Relaxed structures from a DFT study of the aqueous cleavage of the Si-H bond of SiH3-H by OH⁻; 3 further explicit waters

They can include metastable forms and fragments. Learned potentials proposed many of the starting structures.

The reactants' complex (11 H, 4 O and 1 Si atoms, charge -1, singlet), relaxed in B3LYP-D4 in a continuum of water:
16
pbc="F F F"
Si -1.509 -1.77 -0.327
H -2.244 -0.53 0.018
O -1.026 2.141 -1.188
O 0.275 -0.044 2.315
O 2.592 -0.051 -1.034
O 0.988 1.492 0.333
H -0.141 -1.436 -0.788
H -1.435 -2.656 0.86
H -2.231 -2.478 -1.416
H -1.794 1.712 -0.784
H 0.566 0.559 1.548
H 0.744 -0.878 2.167
H 1.977 0.56 -0.502
H 2.032 -0.8 -1.285
H -0.246 1.901 -0.579
H 1.451 2.277 0.661

The products' complex (11 H, 4 O and 1 Si atoms, charge -1, singlet), relaxed in B3LYP-D4 in a continuum of water:
16
pbc="F F F"
Si 0.213 -1.487 -1.029
H -0.971 2.038 -2.33
O 0.269 -0.482 0.229
O -1.951 0.727 1.017
O 0.98 -1.333 2.629
O 1.704 1.735 0.085
H 0.663 -2.872 -0.681
H 1.081 -1.042 -2.164
H -1.165 -1.63 -1.595
H -0.849 1.758 -1.632
H 1.16 0.892 0.121
H 1.245 2.29 -0.562
H 0.198 -1.202 3.184
H 0.7 -1.02 1.717
H -2.163 1.36 0.316
H -1.117 0.269 0.697

An intermediate (11 H, 4 O and 1 Si atoms, charge -1, singlet), relaxed in B3LYP-D4 in a continuum of water:
16
pbc="F F F"
Si 0.017 1.729 -1.122
H 0.859 2.756 -1.965
O 0.195 0.043 2.302
O 1.1 -2.446 1.342
O -0.539 -2.062 -0.915
O -0.943 0.424 -0.069
H -0.443 2.789 -0.165
H -0.868 1.395 -2.285
H 1.217 0.887 -0.811
H 0.882 0.72 2.39
H 0.583 -2.418 0.506
H 0.87 -1.59 1.768
H -0.067 -1.993 -1.758
H -0.724 -1.112 -0.642
H -1.887 0.636 0.001
H -0.253 0.24 1.424

An intermediate (11 H, 4 O and 1 Si atoms, charge -1, singlet), relaxed in B3LYP-D4 in a continuum of water:
16
pbc="F F F"
Si -0.309 1.977 1.171
H -0.808 -0.495 -1.192
O 0.319 1.301 -0.192
O -2.226 -1.28 0.74
O 2.697 -0.211 -0.203
O 0.999 -2.235 -1.205
H 0.379 3.273 1.394
H -1.77 2.221 1.032
H -0.097 1.12 2.368
H -0.202 0.495 -0.64
H -2.904 -0.595 0.841
H -1.677 -0.969 -0.037
H 1.961 0.436 -0.145
H 2.245 -1.003 -0.567
H 0.252 -1.562 -1.229
H 1.141 -2.473 -2.134
